Relaxed surfaces of NiGe2 (Fm-3m)

Miller indices refer to the conventional cell with roughly a = 5.7 Å. A slab's termination, or an adsorbate's site, needn't be the most stable one. Unless it was free, the lattice is the bulk crystal's, which may come from another functional.

A (111) slab (6 Ge and 3 Ni atoms), relaxed in RPBE:
9
Lattice="4.1062 0 0 -2.0531 3.556 0 0 0 22.3617" pbc="T T F"
Ge 2.053 1.185 7.057
Ni 0 0 7.9
Ge 0 2.371 8.63
Ge 0 0 10.361
Ni 0 2.371 11.181
Ge 2.053 1.185 12.001
Ge 0 2.371 13.732
Ni 2.053 1.185 14.462
Ge 0 0 15.305

A (111) slab with CO added as an adsorbate (1 C, 18 Ge, 9 Ni and 1 O atoms), relaxed in RPBE with the first 15 atoms held:
29
Lattice="0 7.1121 0 -6.1592 3.556 0 0 0 22.3617" pbc="T T F"
Ge -2.053 1.185 5.807
Ge -4.106 4.741 5.807
Ge 0 4.741 5.807
Ni 0 0 6.65
Ni -2.053 3.556 6.65
Ni -4.106 7.112 6.65
Ge -4.106 2.371 7.38
Ge 0 2.371 7.38
Ge -2.053 5.927 7.38
Ge 0 0 9.111
Ge -2.053 3.556 9.111
Ge -4.106 7.112 9.111
Ni -4.106 2.371 9.931
Ni 0 2.371 9.931
Ni -2.053 5.927 9.931
Ge -4.106 4.741 10.75
Ge 0 4.741 10.75
Ge -2.053 1.186 10.881
Ge -4.045 2.337 12.48
Ge -0.06 2.336 12.479
Ge -2.053 5.997 12.479
Ni -4.106 4.743 13.152
Ni 0 4.742 13.152
Ni -2.052 1.185 13.546
Ge -5.985 3.457 14.126
Ge -2.053 3.757 14.125
Ge -4.281 7.012 14.127
C -2.051 1.184 15.346
O -2.051 8.295 16.51
